Relaxed structures: Fm-3m Co2FeAl(110) on F-43m CdS(110)

1 cell of Co2FeAl(110) on 1 of CdS(110), with [1-10] along [1-10]; the film is strained by +3.9% and +3.9% in the plane and −4.3% along its normal. The learned potential PET-MAD placed the film on the substrate, for up to three pairs of terminations. DFT then relaxed up to 6 Å on each side of the interface, with the rest of the substrate held and the rest of the film rigid, and the same atoms of each slab alone.

The interface (6 Al, 11 Cd, 12 Co, 6 Fe and 11 S atoms), relaxed in r2SCAN+rVV10:
46
Lattice="4.1451 0 0 0 5.862 0 0 0 46.08" pbc="T T F"
S 2.08 1.59 6.809
Cd 0.007 0.443 7.458
Cd 2.078 2.965 8.907
S 0.005 4.418 9.076
S 2.076 1.511 11.047
Cd 0.003 0.048 11.141
Cd 2.072 2.931 13.151
S 0 4.396 13.151
Cd 0 0 15.224
S 2.072 1.466 15.224
Cd 2.072 2.931 17.296
S 0 4.396 17.296
Cd 0 0 19.369
S 2.072 1.466 19.369
Cd 2.072 2.931 21.442
S 0 4.396 21.442
Cd 4.095 0.037 23.47
S 2.023 1.485 23.544
S 4.038 4.356 25.478
Cd 1.964 2.871 25.684
Cd 0.095 5.542 27.623
S 1.935 1.744 27.993
Co 1.625 0.131 29.738
Fe 3.692 1.578 29.796
Co 1.619 3.009 29.778
Al 3.678 4.454 29.923
Co 3.681 0.141 31.739
Fe 1.613 4.512 31.735
Al 1.609 1.569 31.758
Co 3.685 2.992 31.759
Co 1.614 0.1 33.703
Fe 3.684 1.568 33.73
Co 1.618 3.043 33.702
Al 3.691 4.502 33.706
Co 3.685 0.105 35.669
Al 1.612 1.571 35.669
Co 3.685 3.036 35.669
Fe 1.612 4.502 35.669
Co 1.612 0.105 37.579
Fe 3.685 1.571 37.579
Co 1.612 3.036 37.579
Al 3.685 4.502 37.579
Co 3.685 0.105 39.49
Al 1.612 1.571 39.49
Co 3.685 3.036 39.49
Fe 1.612 4.502 39.49

The slab of F-43m CdS(110) alone (11 Cd and 11 S atoms), relaxed in r2SCAN+rVV10:
22
Lattice="4.1451 0 0 0 5.862 0 0 0 34.56" pbc="T T F"
S 2.08 1.59 6.793
Cd 0.007 0.443 7.441
Cd 2.078 2.965 8.89
S 0.005 4.418 9.059
S 2.076 1.511 11.03
Cd 0.003 0.048 11.124
Cd 2.072 2.931 13.135
S 0 4.396 13.135
Cd 0 0 15.207
S 2.072 1.466 15.207
Cd 2.072 2.931 17.28
S 0 4.396 17.28
Cd 0 0 19.352
S 2.072 1.466 19.352
Cd 2.072 2.931 21.425
S 0 4.396 21.425
Cd 4.142 0.048 23.437
S 2.07 1.509 23.527
S 4.136 4.415 25.498
Cd 2.063 2.961 25.671
Cd 4.133 0.442 27.112
S 2.061 1.588 27.767

The strained slab of Fm-3m Co2FeAl(110) alone (6 Al, 12 Co and 6 Fe atoms), relaxed in r2SCAN+rVV10:
24
Lattice="4.1451 0 0 0 5.862 0 0 0 23.04" pbc="T T F"
Co 1.303 0.009 6.598
Co 1.303 2.963 6.598
Al 3.375 4.417 6.601
Fe 3.375 1.486 6.712
Fe 1.303 4.417 8.545
Co 3.375 0.028 8.552
Al 1.303 1.486 8.572
Co 3.375 2.944 8.552
Co 1.303 0.015 10.513
Fe 3.376 1.486 10.528
Co 1.303 2.958 10.513
Al 3.376 4.417 10.523
Co 3.376 0.021 12.475
Al 1.303 1.486 12.475
Co 3.376 2.952 12.475
Fe 1.303 4.417 12.475
Co 1.303 0.021 14.386
Fe 3.376 1.486 14.386
Co 1.303 2.952 14.386
Al 3.376 4.417 14.386
Co 3.376 0.021 16.296
Al 1.303 1.486 16.296
Co 3.376 2.952 16.296
Fe 1.303 4.417 16.296
